Relaxed structures: CsAgF3

One point defect at a time was put into CsAgF3: F vacancy (site 1 of 2); Cs vacancy. The perfect cell has 30 atoms. Its lattice was held, and the atoms relaxed.

CsAgF3 (Cmmm), relaxed in r2SCAN (our DFT code):
{"group": "Cmmm", "cell": {"a": 8.933, "b": 8.933, "c": 4.378}, "sites": [["Ag", "2c", 0, 0.5, 0.5], ["Ag", "2d", 0, 0, 0.5], ["Cs", "4e", 0.25, 0.25, 0], ["F", "2a", 0, 0, 0], ["F", "2b", 0, 0.5, 0], ["F", "4h", 0.2351, 0, 0.5], ["F", "4j", 0, 0.2651, 0.5]]}

CsAgF3 (Cmmm), relaxed in PBEsol (our DFT code):
{"group": "Cmmm", "cell": {"a": 8.878, "b": 8.878, "c": 4.363}, "sites": [["Ag", "2c", 0, 0.5, 0.5], ["Ag", "2d", 0, 0, 0.5], ["Cs", "4e", 0.25, 0.25, 0], ["F", "2a", 0, 0, 0], ["F", "2b", 0, 0.5, 0], ["F", "4h", 0.2361, 0, 0.5], ["F", "4j", 0, 0.2642, 0.5]]}

CsAgF3 (Cmmm), relaxed in r2SCAN+SOC (our DFT code):
{"group": "Cmmm", "cell": {"a": 8.935, "b": 8.935, "c": 4.376}, "sites": [["Ag", "2c", 0, 0.5, 0.5], ["Ag", "2d", 0, 0, 0.5], ["Cs", "4e", 0.25, 0.25, 0], ["F", "2a", 0, 0, 0], ["F", "2b", 0, 0.5, 0], ["F", "4h", 0.2351, 0, 0.5], ["F", "4j", 0, 0.2651, 0.5]]}

CsAgF3 (Cmmm), relaxed in BLYP (SIESTA):
{"group": "Cmmm", "cell": {"a": 9.217, "b": 9.217, "c": 4.523}, "sites": [["Ag", "2c", 0, 0.5, 0.5], ["Ag", "2d", 0, 0, 0.5], ["Cs", "4e", 0.25, 0.25, 0], ["F", "2a", 0, 0, 0], ["F", "2b", 0, 0.5, 0], ["F", "4h", 0.2354, 0, 0.5], ["F", "4j", 0, 0.2648, 0.5]]}

A neutral F vacancy (site 1 of 2) in CsAgF3 (Cmmm), 30-atom cell, relaxed in r2SCAN (our DFT code):
{"group": "C2/m", "cell": {"a": 12.508, "b": 8.933, "c": 9.948, "beta": 109.47}, "sites": [["Ag", "2a", 0, 0, 0], ["Ag", "2b", 0, 0.5, 0], ["Ag", "4i", 0.1642, 0.5, 0.6587], ["Ag", "4i", 0.1671, 0, 0.665], ["Cs", "4e", 0.25, 0.25, 0], ["Cs", "8j", 0.084, 0.244, 0.3278], ["F", "2c", 0, 0, 0.5], ["F", "4g", 0, 0.2625, 0], ["F", "4i", 0.0802, 0.5, 0.8132], ["F", "4i", 0.0849, 0, 0.8304], ["F", "4i", 0.157, 0, 0.1576], ["F", "4i", 0.1675, 0.5, 0.1675], ["F", "4i", 0.2437, 0.5, 0.4968], ["F", "8j", 0.1615, 0.2626, 0.6564]]}

A neutral F vacancy (site 1 of 2) in CsAgF3 (Cmmm), 30-atom cell, relaxed in PBEsol (our DFT code):
{"group": "C2/m", "cell": {"a": 12.448, "b": 8.878, "c": 9.892, "beta": 109.33}, "sites": [["Ag", "2a", 0, 0, 0], ["Ag", "2b", 0, 0.5, 0], ["Ag", "4i", 0.1636, 0.5, 0.6584], ["Ag", "4i", 0.1668, 0, 0.6648], ["Cs", "4e", 0.25, 0.25, 0], ["Cs", "8j", 0.0844, 0.2437, 0.3274], ["F", "2c", 0, 0, 0.5], ["F", "4g", 0, 0.2623, 0], ["F", "4i", 0.0791, 0.5, 0.8131], ["F", "4i", 0.0846, 0, 0.8299], ["F", "4i", 0.1571, 0, 0.1575], ["F", "4i", 0.1684, 0.5, 0.1676], ["F", "4i", 0.2436, 0.5, 0.4964], ["F", "8j", 0.1609, 0.2626, 0.6558]]}

A neutral F vacancy (site 1 of 2) in CsAgF3 (Cmmm), 30-atom cell, relaxed in r2SCAN+SOC (our DFT code):
{"group": "C2/m", "cell": {"a": 12.508, "b": 8.935, "c": 9.949, "beta": 109.5}, "sites": [["Ag", "2a", 0, 0, 0], ["Ag", "2b", 0, 0.5, 0], ["Ag", "4i", 0.164, 0.5, 0.6589], ["Ag", "4i", 0.1669, 0, 0.665], ["Cs", "4e", 0.25, 0.25, 0], ["Cs", "8j", 0.0842, 0.2441, 0.3279], ["F", "2c", 0, 0, 0.5], ["F", "4g", 0, 0.2626, 0], ["F", "4i", 0.0802, 0.5, 0.8136], ["F", "4i", 0.0846, 0, 0.8307], ["F", "4i", 0.1571, 0, 0.1577], ["F", "4i", 0.1679, 0.5, 0.1677], ["F", "4i", 0.2435, 0.5, 0.497], ["F", "8j", 0.1613, 0.2625, 0.6565]]}

A neutral F vacancy (site 1 of 2) in CsAgF3 (Cmmm), 30-atom cell, relaxed in BLYP (SIESTA):
{"group": "C2/m", "cell": {"a": 12.914, "b": 9.217, "c": 10.266, "beta": 109.4}, "sites": [["Ag", "2a", 0, 0, 0], ["Ag", "2b", 0, 0.5, 0], ["Ag", "4i", 0.1657, 0.5, 0.6612], ["Ag", "4i", 0.1664, 0, 0.6648], ["Cs", "4e", 0.25, 0.25, 0], ["Cs", "8j", 0.0847, 0.244, 0.3275], ["F", "2c", 0, 0, 0.5], ["F", "4g", 0, 0.2629, 0], ["F", "4i", 0.0779, 0.5, 0.8114], ["F", "4i", 0.0838, 0, 0.8302], ["F", "4i", 0.1563, 0, 0.1567], ["F", "4i", 0.1695, 0.5, 0.167], ["F", "4i", 0.2431, 0.5, 0.4969], ["F", "8j", 0.1601, 0.2634, 0.655]]}

A neutral Cs vacancy in CsAgF3 (Cmmm), 30-atom cell, relaxed in r2SCAN (our DFT code):
29
Lattice="6.3165 0 4.3778 0 6.3165 4.3778 -6.3165 -6.3165 4.3778" pbc="T T T"
F -1.725 -1.501 2.227
Ag 3.158 0 2.189
F 1.753 1.471 2.236
Ag 0 3.158 2.189
Cs -0.01 -0.018 4.324
F 0.031 3.102 4.34
Cs -3.193 -3.196 4.37
F 0 -3.158 4.378
F -3.158 0 4.378
F 3.102 -0.022 4.362
Cs 3.158 3.158 4.378
F -1.5 -4.59 6.536
F -4.829 -1.756 6.515
Ag 3.181 -0.001 6.548
F -1.44 1.71 6.546
Ag 0.013 3.178 6.54
Ag -0.013 -3.178 6.593
F 1.44 -1.71 6.588
F -1.712 -1.459 6.581
Ag -3.181 0.001 6.586
F 1.712 1.459 6.552
F 4.829 1.756 6.619
F 1.5 4.59 6.598
F -0.031 -3.102 8.793
F -3.102 0.022 8.771
Cs 0.01 0.018 8.809
Cs 3.193 3.196 8.763
F -1.753 -1.471 10.897
F 1.725 1.501 10.907

A neutral Cs vacancy in CsAgF3 (Cmmm), 30-atom cell, relaxed in PBEsol (our DFT code):
29
Lattice="6.2779 0 4.3626 0 6.2779 4.3626 -6.2779 -6.2779 4.3626" pbc="T T T"
F -1.714 -1.498 2.227
Ag 3.139 0 2.181
F 1.736 1.473 2.233
Ag 0 3.139 2.181
Cs -0.009 -0.015 4.304
F 0.033 3.079 4.334
Cs -3.182 -3.183 4.355
F 0 -3.139 4.363
F -3.139 0 4.363
F 3.078 -0.024 4.354
Cs 3.139 3.139 4.363
F -1.498 -4.564 6.507
F -4.79 -1.742 6.485
Ag 3.16 -0.002 6.529
F 1.699 1.453 6.532
F -1.434 1.695 6.523
Ag 0.015 3.157 6.521
Ag -0.015 -3.157 6.566
F 1.434 -1.695 6.565
F -1.699 -1.453 6.556
Ag -3.16 0.002 6.559
F 4.79 1.742 6.603
F 1.498 4.564 6.581
F -3.078 0.024 8.734
Cs 3.182 3.183 8.733
F -0.033 -3.079 8.754
Cs 0.009 0.015 8.784
F -1.736 -1.473 10.855
F 1.714 1.498 10.861

A neutral Cs vacancy in CsAgF3 (Cmmm), 30-atom cell, relaxed in r2SCAN+SOC (our DFT code):
29
Lattice="6.318 0 4.3763 0 6.318 4.3763 -6.318 -6.318 4.3763" pbc="T T T"
F -1.725 -1.501 2.227
Ag 3.159 0 2.188
F 1.753 1.472 2.235
Ag 0 3.159 2.188
Cs -0.01 -0.017 4.323
F 0.031 3.103 4.34
Cs -3.195 -3.197 4.369
F 0 -3.159 4.376
F -3.159 0 4.376
F 3.103 -0.022 4.362
Cs 3.159 3.159 4.376
F -1.501 -4.592 6.533
F -4.83 -1.756 6.512
Ag 3.182 -0.001 6.546
F -1.441 1.71 6.544
Ag 0.013 3.18 6.539
Ag -0.013 -3.18 6.59
F 1.441 -1.71 6.585
F -1.713 -1.459 6.578
Ag -3.182 0.001 6.583
F 1.713 1.459 6.551
F 4.83 1.756 6.617
F 1.501 4.592 6.596
F -0.031 -3.103 8.789
F -3.103 0.022 8.767
Cs 0.01 0.017 8.806
Cs 3.195 3.197 8.76
F -1.753 -1.472 10.894
F 1.725 1.501 10.902

A neutral Cs vacancy in CsAgF3 (Cmmm), 30-atom cell, relaxed in BLYP (SIESTA):
29
Lattice="6.5171 0 4.5227 0 6.5171 4.5227 -6.5171 -6.5171 4.5227" pbc="T T T"
F -1.804 -1.566 2.332
Ag 3.259 0 2.261
F 1.823 1.538 2.335
Ag 0 3.259 2.261
Cs -3.31 -3.308 4.514
F 0 -3.259 4.523
F -3.259 0 4.523
Cs -0.009 -0.014 4.456
F 3.165 -0.042 4.52
F 0.05 3.169 4.5
Cs 3.259 3.259 4.523
F -1.564 -4.72 6.725
F -4.963 -1.831 6.697
Ag -0.018 -3.282 6.808
F 1.478 -1.771 6.81
F -1.776 -1.499 6.797
Ag -3.283 0.004 6.8
Ag 3.283 -0.004 6.768
F 1.776 1.499 6.771
F -1.478 1.771 6.758
Ag 0.018 3.282 6.76
F 1.564 4.72 6.843
F 4.963 1.831 6.871
F -3.165 0.042 9.048
F -0.05 -3.169 9.069
Cs 0.009 0.014 9.112
Cs 3.31 3.308 9.054
F -1.823 -1.538 11.233
F 1.804 1.566 11.237
